Relaxed structures from a DFT study of CH3C(CH)CH2 adsorbed on Si-terminated hexagonal MoSi2(10-11)

They can include metastable forms and reference structures, such as a clean host or a free molecule. Learned potentials proposed many of the starting structures, and made any amorphous part.

A slab (C4H6Mo18Si42), relaxed in rev-vdW-DF2 with the first 27 atoms held:
70
Lattice="10.3614 0 0 -1.1248 10.3002 0 0 0 25" pbc="T T F"
Si 4.466 0.665 6
Si 9.451 2.389 6.018
Si 7.545 4.098 6
Si 2.169 5.822 6.018
Si 0.262 7.532 6
Si 5.248 9.255 6.018
Si 1.502 1.751 6.596
Si 4.58 5.184 6.596
Si 7.659 8.617 6.596
Si 7.383 1.099 7.139
Mo 5.476 2.832 7.148
Si 0.1 4.532 7.139
Mo 8.555 6.265 7.148
Si 3.179 7.965 7.139
Mo 1.273 9.699 7.148
Mo 9.818 0.487 7.717
Mo 2.536 3.92 7.717
Mo 5.614 7.354 7.717
Si 3.408 1.566 8.296
Mo 8.417 3.292 8.287
Si 6.487 4.999 8.296
Mo 1.134 6.726 8.287
Si -0.796 8.433 8.296
Mo 4.213 10.159 8.287
Si 0.491 2.657 8.839
Si 3.57 6.09 8.839
Si 6.649 9.524 8.839
Si 1.388 0.366 9.392
Si 6.36 2.101 9.424
Si 4.463 3.802 9.369
Si 9.446 5.537 9.424
Si 7.552 7.239 9.352
Si 2.149 8.979 9.423
Si 4.556 8.344 10.043
Si 8.767 1.485 10.088
Si 1.481 4.917 10.108
Mo 2.336 2.551 10.473
Mo 5.412 5.987 10.481
Mo 8.527 9.416 10.498
Si 4.26 0.83 10.595
Si 7.342 4.257 10.563
Si 0.062 7.671 10.65
Mo 2.537 7.071 11.092
Mo 6.706 0.193 11.151
Mo 9.779 3.643 11.206
Mo 5.25 3.054 11.604
Mo 8.287 6.467 11.565
Mo 1.096 9.908 11.651
Si 0.307 1.274 11.817
Si 3.38 4.723 11.85
Si 6.397 8.13 11.803
Si 7.644 2.436 12.246
Si 3.512 9.242 12.202
Si 0.312 5.877 12.381
Si 8.674 0.071 12.817
Si 3.236 1.759 12.819
Si 1.485 3.426 12.806
Si 6.294 5.137 12.823
Si 4.547 6.867 12.827
Si 8.863 8.429 12.924
C 0.068 8.902 13.839
C 0.784 6.486 14.169
H 0.138 9.91 14.269
C 0.921 7.965 14.38
H 1.688 5.966 14.52
H -0.064 6.126 14.789
H 2.981 8 14.985
C 2.001 8.376 15.331
H 2.058 9.466 15.457
H 1.826 7.901 16.312

A slab (C4H6Mo18Si42), relaxed in rev-vdW-DF2 with the first 27 atoms held:
70
Lattice="10.3614 0 0 -1.1248 10.3002 0 0 0 25" pbc="T T F"
Si 4.466 0.665 6
Si 9.451 2.389 6.018
Si 7.545 4.098 6
Si 2.169 5.822 6.018
Si 0.262 7.532 6
Si 5.248 9.255 6.018
Si 1.502 1.751 6.596
Si 4.58 5.184 6.596
Si 7.659 8.617 6.596
Si 7.383 1.099 7.139
Mo 5.476 2.832 7.148
Si 0.1 4.532 7.139
Mo 8.555 6.265 7.148
Si 3.179 7.965 7.139
Mo 1.273 9.699 7.148
Mo 9.818 0.487 7.717
Mo 2.536 3.92 7.717
Mo 5.614 7.354 7.717
Si 3.408 1.566 8.296
Mo 8.417 3.292 8.287
Si 6.487 4.999 8.296
Mo 1.134 6.726 8.287
Si -0.796 8.433 8.296
Mo 4.213 10.159 8.287
Si 0.491 2.657 8.839
Si 3.57 6.09 8.839
Si 6.649 9.524 8.839
Si 1.384 0.376 9.367
Si 6.349 2.09 9.418
Si 4.464 3.8 9.39
Si 9.453 5.543 9.425
Si 7.543 7.235 9.372
Si 2.155 8.984 9.429
Si 8.764 1.477 10.073
Si 1.487 4.909 10.076
Si 4.559 8.352 10.076
Mo 2.345 2.551 10.474
Si 7.377 4.239 10.52
Mo 5.411 5.976 10.536
Mo 8.49 9.422 10.48
Si 0.064 7.712 10.57
Si 4.279 0.779 10.659
Mo 6.726 0.209 11.137
Mo 9.795 3.632 11.189
Mo 2.48 7.066 11.162
Mo 5.268 3.026 11.63
Mo 8.352 6.479 11.607
Mo 1.031 9.926 11.584
Si 0.297 1.274 11.807
Si 3.364 4.678 11.833
Si 6.48 8.164 11.796
Si 7.693 2.377 12.227
Si 0.393 5.873 12.227
Si 3.34 9.221 12.447
Si 6.556 4.981 12.718
Si 4.487 6.936 12.699
Si 8.786 0.005 12.841
Si 3.159 1.716 12.811
Si 1.476 3.441 12.832
Si 9.4 8.588 12.83
C 3.83 9.416 14.254
C 4.602 7.034 14.595
H 4.777 0.108 14.69
H 5.606 6.736 14.946
H 3.894 6.309 15.038
C 4.292 8.441 15.064
C 4.56 8.681 16.524
H 5.627 8.51 16.751
H 4.298 9.705 16.82
H 3.988 7.976 17.15

A slab (C4H6Mo18Si42), relaxed in rev-vdW-DF2 with the first 27 atoms held:
70
Lattice="10.3614 0 0 -1.1248 10.3002 0 0 0 25" pbc="T T F"
Si 4.466 0.665 6
Si 9.451 2.389 6.018
Si 7.545 4.098 6
Si 2.169 5.822 6.018
Si 0.262 7.532 6
Si 5.248 9.255 6.018
Si 1.502 1.751 6.596
Si 4.58 5.184 6.596
Si 7.659 8.617 6.596
Si 7.383 1.099 7.139
Mo 5.476 2.832 7.148
Si 0.1 4.532 7.139
Mo 8.555 6.265 7.148
Si 3.179 7.965 7.139
Mo 1.273 9.699 7.148
Mo 9.818 0.487 7.717
Mo 2.536 3.92 7.717
Mo 5.614 7.354 7.717
Si 3.408 1.566 8.296
Mo 8.417 3.292 8.287
Si 6.487 4.999 8.296
Mo 1.134 6.726 8.287
Si -0.796 8.433 8.296
Mo 4.213 10.159 8.287
Si 0.491 2.657 8.839
Si 3.57 6.09 8.839
Si 6.649 9.524 8.839
Si 1.387 0.363 9.373
Si 6.364 2.111 9.417
Si 4.469 3.805 9.365
Si 9.445 5.544 9.441
Si 7.547 7.232 9.381
Si 2.141 8.965 9.422
Si 8.764 1.478 10.072
Si 1.506 4.897 10.051
Si 4.555 8.349 10.059
Mo 2.34 2.545 10.471
Mo 5.422 5.992 10.477
Mo 8.497 9.412 10.514
Si 4.27 0.831 10.572
Si 7.365 4.282 10.583
Si 0.058 7.673 10.711
Mo 2.536 7.065 11.111
Mo 6.69 0.222 11.153
Mo 9.797 3.622 11.188
Mo 5.255 3.052 11.599
Mo 1.056 9.921 11.624
Mo 8.304 6.467 11.662
Si 0.318 1.289 11.792
Si 3.375 4.711 11.846
Si 6.425 8.165 11.776
Si 7.663 2.438 12.232
Si 3.465 9.266 12.215
Si 0.462 5.738 12.286
Si 8.664 0.11 12.808
Si 3.271 1.714 12.816
Si 1.533 3.383 12.819
Si 6.225 5.127 12.809
Si 4.593 6.914 12.818
Si -0.948 8.947 12.94
C 8.721 7.428 13.84
C 0.577 6.32 14.128
H 1.074 7.301 14.142
H 7.73 7.557 14.285
C 9.49 6.406 14.395
H 1.111 5.601 14.76
H 9.142 4.365 14.955
C 8.899 5.382 15.31
H 7.809 5.475 15.392
H 9.357 5.485 16.309

A slab (C4H6Mo18Si42), relaxed in rev-vdW-DF2 with the first 27 atoms held:
70
Lattice="10.3614 0 0 -1.1248 10.3002 0 0 0 25" pbc="T T F"
Si 4.466 0.665 6
Si 9.451 2.389 6.018
Si 7.545 4.098 6
Si 2.169 5.822 6.018
Si 0.262 7.532 6
Si 5.248 9.255 6.018
Si 1.502 1.751 6.596
Si 4.58 5.184 6.596
Si 7.659 8.617 6.596
Si 7.383 1.099 7.139
Mo 5.476 2.832 7.148
Si 0.1 4.532 7.139
Mo 8.555 6.265 7.148
Si 3.179 7.965 7.139
Mo 1.273 9.699 7.148
Mo 9.818 0.487 7.717
Mo 2.536 3.92 7.717
Mo 5.614 7.354 7.717
Si 3.408 1.566 8.296
Mo 8.417 3.292 8.287
Si 6.487 4.999 8.296
Mo 1.134 6.726 8.287
Si -0.796 8.433 8.296
Mo 4.213 10.159 8.287
Si 0.491 2.657 8.839
Si 3.57 6.09 8.839
Si 6.649 9.524 8.839
Si 1.387 0.368 9.37
Si 6.361 2.121 9.428
Si 4.463 3.808 9.368
Si 9.426 5.521 9.421
Si 7.543 7.234 9.391
Si 2.17 8.976 9.425
Si 8.761 1.48 10.07
Si 1.484 4.909 10.071
Si 4.562 8.341 10.072
Mo 2.335 2.555 10.48
Mo 5.425 5.984 10.475
Si 0.093 7.673 10.519
Mo 8.491 9.411 10.542
Si 4.265 0.845 10.567
Si 7.36 4.214 10.662
Mo 9.807 3.629 11.138
Mo 6.674 0.203 11.151
Mo 2.51 7.063 11.187
Mo 5.241 3.057 11.585
Mo 8.345 6.463 11.633
Mo 1.07 9.915 11.608
Si 0.328 1.297 11.786
Si 3.381 4.705 11.807
Si 6.428 8.104 11.828
Si 0.408 5.809 12.224
Si 3.471 9.304 12.225
Si 7.567 2.341 12.449
Si 8.658 0.036 12.695
Si -0.712 8.417 12.723
Si 3.25 1.72 12.83
Si 1.509 3.434 12.839
Si 6.243 5.152 12.813
Si 4.549 6.872 12.837
C 7.984 2.512 14.342
H 8.814 3.242 14.413
C 8.716 0.105 14.541
H 7.117 3.002 14.82
C 8.352 1.276 15.118
H 7.881 9.561 15.173
C 8.303 1.433 16.613
H 7.279 1.684 16.936
H 8.946 2.269 16.934
H 8.623 0.521 17.131
